Relaxed surfaces of RbSb (P212121)

Miller indices refer to the conventional cell with roughly a = 7.3 Å, b = 7.2 Å, c = 12.8 Å. A slab's termination, or an adsorbate's site, needn't be the most stable one. Unless it was free, the lattice is the bulk crystal's, which may come from another functional.

A (101) slab (16 Rb and 16 Sb atoms), relaxed in r2SCAN+rVV10:
32
Lattice="7.1877 0 0 0 14.7135 0 0 0 27.7176" pbc="T T F"
Rb 4.875 8.16 8.029
Rb 3.98 3.186 8.799
Rb 6.052 13.643 8.904
Sb 1.243 8.216 9.119
Sb 0.459 2.131 9.433
Sb 2.395 14.701 9.533
Rb 2.986 11.181 10.371
Sb 6.665 10.057 10.502
Sb 3.093 6.771 10.821
Rb 6.739 5.648 11.206
Sb 5.956 2.119 11.719
Sb 4.077 14.659 11.872
Sb 4.832 8.612 12.187
Rb 2.4 3.176 12.413
Rb 0.542 13.786 12.645
Rb 1.204 8.619 13.444
Rb 4.798 11.647 14.273
Rb 4.136 6.479 15.073
Rb 5.994 2.375 15.304
Sb 1.238 11.653 15.531
Sb 0.483 5.606 15.845
Sb 2.362 3.433 15.999
Rb 3.145 14.617 16.511
Sb 6.687 13.494 16.897
Sb 3.071 10.208 17.215
Rb 6.58 9.084 17.347
Sb 5.989 5.564 18.185
Sb 4.053 3.421 18.284
Sb 4.837 12.049 18.599
Rb 2.459 6.622 18.813
Rb 0.386 2.366 18.919
Rb 1.281 12.106 19.689

A (001) slab (8 Rb and 8 Sb atoms), relaxed in r2SCAN+rVV10:
16
Lattice="7.1877 0 0 0 7.2883 0 0 0 27.8033" pbc="T T F"
Rb 4.28 2.654 8.149
Sb 0.599 3.064 9.164
Rb 2.271 6.231 9.699
Sb 5.967 5.113 10.1
Sb 2.421 2.239 11.207
Rb 6.042 1.089 11.8
Sb 4.158 4.304 12.194
Rb 0.523 4.457 13.338
Rb 3.071 0.813 14.465
Sb 6.624 0.66 15.609
Rb 4.739 4.733 16.003
Sb 1.173 5.883 16.596
Sb 4.815 1.469 17.703
Rb 1.322 2.587 18.105
Sb 2.995 6.709 18.639
Rb 6.502 6.298 19.654

A (100) slab (16 Rb and 16 Sb atoms), relaxed in r2SCAN+rVV10 with the first 16 atoms held:
32
Lattice="7.1877 0 0 0 12.7816 0 0 0 31.9485" pbc="T T F"
Sb 1.155 10.007 12.723
Rb 2.451 4.247 13.066
Rb 6.653 6.83 13.506
Sb 3.069 8.035 13.565
Sb 6.663 11.138 14.739
Rb 3.059 12.342 14.798
Rb 6.045 2.144 15.238
Sb 4.749 9.165 15.581
Sb 2.439 2.774 16.367
Rb 1.143 8.534 16.71
Sb 0.525 4.747 17.209
Rb 4.129 5.952 17.15
Rb 0.535 0.439 18.443
Sb 4.119 1.644 18.384
Rb 4.737 10.638 18.882
Sb 6.032 3.617 19.225
Rb 5.904 2.402 8.005
Sb 2.361 2.749 9.043
Sb 0.502 4.746 10.005
Rb 3.99 5.985 9.95
Sb 4.121 1.63 11.064
Rb 0.61 0.594 11.412
Rb 4.71 10.649 11.64
Sb 5.953 3.65 11.983
Sb 1.235 10.04 19.966
Rb 2.478 4.258 20.308
Rb 6.578 6.985 20.536
Sb 3.067 8.021 20.885
Sb 6.685 11.137 21.943
Rb 3.198 12.376 21.998
Sb 4.827 9.14 22.905
Rb 1.284 8.793 23.943

A (103) slab (24 Rb and 24 Sb atoms), relaxed in r2SCAN+rVV10 with the first 22 atoms held:
48
Lattice="7.1877 0 0 0 25.3266 0 0 0 28.6677" pbc="T T F"
Rb 4.737 15.744 12.135
Rb 3.059 19.371 12.28
Sb 4.119 23.517 12.291
Sb 0.525 5.035 12.698
Rb 6.653 9.181 12.709
Rb 1.143 12.808 12.855
Sb 1.155 16.401 13.249
Sb 6.663 18.712 13.291
Rb 0.535 22.96 13.361
Rb 6.045 2.019 13.951
Sb 2.439 3.312 13.976
Sb 6.032 6.205 14.691
Rb 2.451 7.498 14.717
Rb 4.129 11.884 15.306
Sb 3.069 16.132 15.377
Sb 4.749 18.443 15.419
Rb 4.737 22.036 15.813
Rb 3.059 0.336 15.959
Sb 4.119 4.483 15.97
Sb 0.525 11.327 16.376
Rb 6.653 15.473 16.387
Rb 1.143 19.1 16.533
Rb 4.193 24.295 7.95
Sb 0.555 24.034 9.048
Rb 6.103 21.067 10.268
Sb 2.435 22.258 10.303
Sb 5.974 25.273 10.942
Rb 2.294 1.181 11.077
Rb 4.09 5.731 11.634
Sb 4.639 12.074 11.694
Sb 3.18 9.831 11.982
Sb 1.107 22.743 16.921
Rb 0.541 3.957 17.021
Sb 6.589 25.054 17.011
Rb 6.031 8.342 17.517
Sb 2.441 9.58 17.628
Sb 6.071 12.498 18.431
Rb 2.508 13.707 18.465
Sb 2.946 22.555 19.094
Sb 4.716 24.816 19.199
Sb 4.117 10.727 19.61
Rb 4.771 3.131 19.663
Rb 6.452 21.76 19.867
Rb 3.287 6.873 19.966
Rb 1.151 0.246 20.198
Sb 6.924 6.155 20.366
Sb 1.162 3.9 20.647
Rb 0.47 10.082 20.715
